Relaxed surfaces of PdW2 (C2/m)

Miller indices refer to the conventional cell with roughly a = 4.5 Å, b = 3.1 Å, c = 13.4 Å, beta = 92.5°. A slab's termination, or an adsorbate's site, needn't be the most stable one. Unless it was free, the lattice is the bulk crystal's, which may come from another functional.

A (001) slab (2 Pd and 4 W atoms), relaxed in r2SCAN:
6
Lattice="2.737 0 0 0.9078 2.582 0 0 0 25.6875" pbc="T T F"
Pd 0.736 0.522 7.4
W 2.148 1.521 9.506
W 0.343 0.243 11.724
W 2.175 1.541 13.963
W 0.37 0.262 16.181
Pd 1.781 1.262 18.287
